Relaxed structures: Fm-3m Ca(100) on Fm-3m SrO(100)

4 cells of Ca(100) on 5 of SrO(100), with [01-1] along [01-3]; the film is strained by +3.6% and +3.6% in the plane and −7.0% along its normal. The learned potential PET-MAD placed the film on the substrate, for up to three pairs of terminations. DFT then relaxed up to 6 Å on each side of the interface, with the rest of the substrate held and the rest of the film rigid, and the same atoms of each slab alone.

The interface (Ca20O35Sr35), relaxed in r2SCAN+rVV10:
90
Lattice="3.6408 7.2816 0 -7.2816 3.6408 0 0 0 43.2" pbc="T T F"
Sr 0 0 7.352
O -1.821 1.816 7.423
Sr -3.641 3.641 7.352
Sr 0 3.641 7.352
O -5.462 5.457 7.423
O -1.822 5.457 7.423
O 1.819 5.457 7.423
Sr -3.641 7.282 7.352
Sr 0 7.282 7.352
O -1.822 9.098 7.423
O -0.001 0.001 9.903
Sr -1.82 1.822 9.902
O -3.642 3.642 9.903
O -0.001 3.642 9.903
Sr -5.461 5.463 9.902
Sr -1.82 5.463 9.902
Sr 1.821 5.463 9.902
O -3.642 7.283 9.903
O -0.001 7.283 9.903
Sr -1.82 9.104 9.902
Sr 0 0 12.483
O -1.82 1.82 12.483
Sr -3.641 3.641 12.483
Sr 0 3.641 12.483
O -5.461 5.461 12.483
O -1.82 5.461 12.483
O 1.82 5.461 12.483
Sr -3.641 7.282 12.483
Sr 0 7.282 12.483
O -1.82 9.102 12.483
O 0 0 15.058
Sr -1.82 1.82 15.058
O -3.641 3.641 15.058
O 0 3.641 15.058
Sr -5.461 5.461 15.058
Sr -1.82 5.461 15.058
Sr 1.82 5.461 15.058
O -3.641 7.282 15.058
O 0 7.282 15.058
Sr -1.82 9.102 15.058
Sr 0 0 17.632
O -1.82 1.82 17.632
Sr -3.641 3.641 17.632
Sr 0 3.641 17.632
O -5.461 5.461 17.632
O -1.82 5.461 17.632
O 1.82 5.461 17.632
Sr -3.641 7.282 17.632
Sr 0 7.282 17.632
O -1.82 9.102 17.632
Sr -1.82 1.82 20.13
O -3.675 3.661 20.219
O 0.021 3.675 20.219
Sr -5.463 5.472 20.214
Sr -1.831 5.459 20.214
Sr 1.833 5.463 20.214
O -0.019 7.247 20.219
Sr -1.818 9.09 20.214
O -3.605 10.902 20.219
O -3.64 7.281 20.254
O -1.819 1.82 22.482
Sr -0.011 0.074 22.752
Sr -3.627 3.565 22.752
Sr -0.073 3.627 22.752
Sr -3.64 7.281 22.833
Sr 0.076 7.294 22.752
O -1.87 5.395 22.901
O -5.525 5.512 22.901
O 1.873 5.526 22.9
O -1.754 9.05 22.9
Ca -1.979 5.167 25.321
Ca -5.752 5.621 25.321
Ca 1.983 5.753 25.322
Ca -1.527 8.94 25.322
Ca -1.819 1.819 27.681
Ca -3.639 7.279 28.065
Ca -5.461 3.639 28.282
Ca 0.002 5.458 28.282
Ca 0.912 2.728 30.758
Ca -2.729 4.548 30.758
Ca 2.732 6.369 30.758
Ca -0.909 8.189 30.758
Ca -1.818 1.815 33.341
Ca -5.458 3.635 33.341
Ca 0.003 5.455 33.341
Ca -3.638 7.276 33.341
Ca 0.917 2.724 35.894
Ca -2.724 4.545 35.894
Ca 2.737 6.365 35.894
Ca -0.903 8.185 35.894

The strained slab of Fm-3m Ca(100) alone (Ca20), relaxed in r2SCAN+rVV10:
20
Lattice="3.6408 7.2816 0 -7.2816 3.6408 0 0 0 24" pbc="T T F"
Ca 0.914 2.71 6.873
Ca -2.719 4.55 6.87
Ca 2.736 6.351 6.871
Ca -0.895 8.19 6.867
Ca -1.818 1.811 9.415
Ca -5.458 3.631 9.415
Ca 0.003 5.454 9.414
Ca -3.637 7.273 9.413
Ca 0.912 2.725 11.996
Ca -2.729 4.545 11.996
Ca 2.732 6.366 11.996
Ca -0.909 8.186 11.996
Ca -1.817 1.811 14.579
Ca -5.458 3.632 14.579
Ca 0.003 5.452 14.579
Ca -3.638 7.273 14.579
Ca 0.917 2.721 17.133
Ca -2.724 4.542 17.133
Ca 2.738 6.362 17.133
Ca -0.903 8.182 17.133
